Relaxed crystal structures

BiCd3Br3 (Pm), relaxed in r2SCAN+rVV10:
{"group": "Pm", "cell": {"a": 7.365, "b": 4.832, "c": 6.77, "beta": 101.7}, "sites": [["Bi", "1a", 0, 0, 0], ["Cd", "1a", 0.24, 0, 0.3886], ["Cd", "1a", 0.7517, 0, 0.2615], ["Cd", "1b", 0.2, 0.5, 1.0229], ["Br", "1a", 0.5972, 0, 0.574], ["Br", "1b", 0.1611, 0.5, 0.5843], ["Br", "1b", 0.5709, 0.5, 1.0906]]}

Cd2BiBr (Pna21), relaxed in r2SCAN+rVV10:
{"group": "Pna2_1", "cell": {"a": 8.305, "b": 8.953, "c": 7.501}, "sites": [["Bi", "4a", 0.1499, 0.1013, 0], ["Br", "4a", 0.0998, 0.6223, 0.0028], ["Cd", "4a", 0.0588, 0.1176, 0.3595], ["Cd", "4a", 0.0331, 0.6586, 0.3789]]}

Cd2BiBr (I-42d), no spin, relaxed in r2SCAN+rVV10:
{"group": "I-42d", "cell": {"a": 6.407, "c": 13.89}, "sites": [["Bi", "4a", 0, 0, 0], ["Br", "4b", 0, 0, 0.5], ["Cd", "8d", 0.2352, 0.25, 0.125]]}

CdBr2 (Pa-3), relaxed in r2SCAN+rVV10:
{"group": "Pa-3", "cell": {"a": 6.84}, "sites": [["Cd", "4a", 0, 0, 0], ["Br", "8c", 0.3473, 0.3473, 0.3473]]}

CdBr2 (Pnnm), relaxed in r2SCAN+rVV10:
{"group": "Pnnm", "cell": {"a": 6.301, "b": 6.76, "c": 4.029}, "sites": [["Cd", "2a", 0, 0, 0], ["Br", "4g", 0.2559, 0.3464, 0]]}

CdBr2 (I41/amd), no spin, relaxed in r2SCAN+rVV10:
{"group": "I4_1/amd", "origin": 1, "cell": {"a": 5.674, "c": 11.065}, "sites": [["Cd", "4a", 0, 0, 0], ["Br", "8e", 0, 0, 0.2403]]}

Cd9Br16 (R-3), relaxed in r2SCAN+rVV10:
{"group": "R-3", "cell": {"a": 10.117, "c": 23.383}, "sites": [["Cd", "6c", 0, 0, 0.0554], ["Cd", "3b", 0, 0, 0.5], ["Cd", "9d", 0.5, 0, 0.5], ["Cd", "9e", 0.5, 0, 0], ["Br", "6c", 0, 0, 0.1709], ["Br", "6c", 0, 0, 0.3309], ["Br", "18f", 0.3045, 0.0504, 0.0618], ["Br", "18f", 0.2633, 0.0183, 0.5574]]}

Cd13Br24 (P-3), relaxed in r2SCAN+rVV10:
{"group": "P-3", "cell": {"a": 10.074, "c": 11.539}, "sites": [["Cd", "2c", 0, 0, 0.113], ["Cd", "2d", "1/3", "2/3", 0.2821], ["Cd", "3e", 0.5, 0, 0], ["Cd", "6g", 0.8137, 0.6478, 0.3472], ["Br", "2c", 0, 0, 0.3461], ["Br", "2d", "1/3", "2/3", 0.6898], ["Br", "2d", "1/3", "2/3", 1.0138], ["Br", "6g", 0.3067, 0.0504, 0.1277], ["Br", "6g", 0.5924, 0.6981, 0.4443], ["Br", "6g", 0.941, 0.3531, 0.781]]}

Cd33Br64 (R-3), relaxed in r2SCAN+rVV10:
{"group": "R-3", "cell": {"a": 19.574, "c": 23.609}, "sites": [["Cd", "6c", 0, 0, 0.0557], ["Cd", "3b", 0, 0, 0.5], ["Cd", "9e", 0.5, 0, 0], ["Cd", "9d", 0.5, 0, 0.5], ["Cd", "18f", 0.2627, 0.0036, -0.0016], ["Cd", "18f", 0.2507, 0.5009, -0.002], ["Cd", "18f", 0.2457, 0.0003, 0.5007], ["Cd", "18f", 0.2446, 0.4893, 0.5005], ["Br", "6c", 0, 0, 0.1691], ["Br", "6c", 0, 0, 0.3215], ["Br", "18f", 0.4967, -0.0069, 0.1757], ["Br", "18f", 0.4992, 0.0056, 0.6703], ["Br", "18f", 0.1535, 0.0239, 0.9395], ["Br", "18f", 0.6303, 0.0172, 0.9407], ["Br", "18f", 0.134, 0.5207, 0.9413], ["Br", "18f", 0.6348, 0.5183, 0.9438], ["Br", "18f", 0.1309, 0.0165, 0.4405], ["Br", "18f", 0.6337, 0.0105, 0.4452], ["Br", "18f", 0.1359, 0.5204, 0.4449], ["Br", "18f", 0.6342, 0.5173, 0.4389]]}

Cd17Br32 (R-3), relaxed in r2SCAN+rVV10:
{"group": "R-3", "cell": {"a": 19.854, "c": 11.72}, "sites": [["Cd", "6c", 0, 0, 0.1118], ["Cd", "9e", 0.5, 0, 0], ["Cd", "18f", 0.2586, 0.0047, 0.0029], ["Cd", "18f", 0.2446, 0.4891, 0.0029], ["Br", "6c", 0, 0, 0.3432], ["Br", "18f", 0.5054, 0.0027, 0.3434], ["Br", "18f", 0.151, 0.0199, 0.1284], ["Br", "18f", 0.629, 0.0079, 0.1117], ["Br", "18f", 0.1355, 0.5234, 0.112], ["Br", "18f", 0.6361, 0.518, 0.1196]]}

Cd17Br32 (R-3m), relaxed in r2SCAN+rVV10:
{"group": "R-3m", "cell": {"a": 16.09, "c": 18.881}, "sites": [["Cd", "6c", 0, 0, 0.0698], ["Cd", "9e", 0.5, 0, 0], ["Cd", "18f", 0.25, 0, 0], ["Cd", "18h", 0.2495, 0.7505, -0.0016], ["Br", "6c", 0, 0, 0.2446], ["Br", "18h", 0.5005, 0.4995, 0.251], ["Br", "36i", 0.2476, -0.0033, 0.2518], ["Br", "18h", 0.252, 0.748, 0.2527], ["Br", "18h", 0.766, 0.234, 0.2394]]}

Cd17Br32 (R-3), relaxed in r2SCAN+rVV10:
{"group": "R-3", "cell": {"a": 19.289, "c": 12.494}, "sites": [["Cd", "3a", 0, 0, 0], ["Cd", "3b", 0, 0, 0.5], ["Cd", "9e", 0.5, 0, 0], ["Cd", "18f", 0.2589, 0, -0.011], ["Cd", "18f", 0.2333, 0.4952, -0.0364], ["Br", "6c", 0, 0, 0.2722], ["Br", "18f", 0.4988, -0.0037, 0.3427], ["Br", "18f", 0.1427, 0.0131, 0.0947], ["Br", "18f", 0.6274, 0.0117, 0.1208], ["Br", "18f", 0.1424, 0.5259, 0.0978], ["Br", "18f", 0.6385, 0.52, 0.119]]}
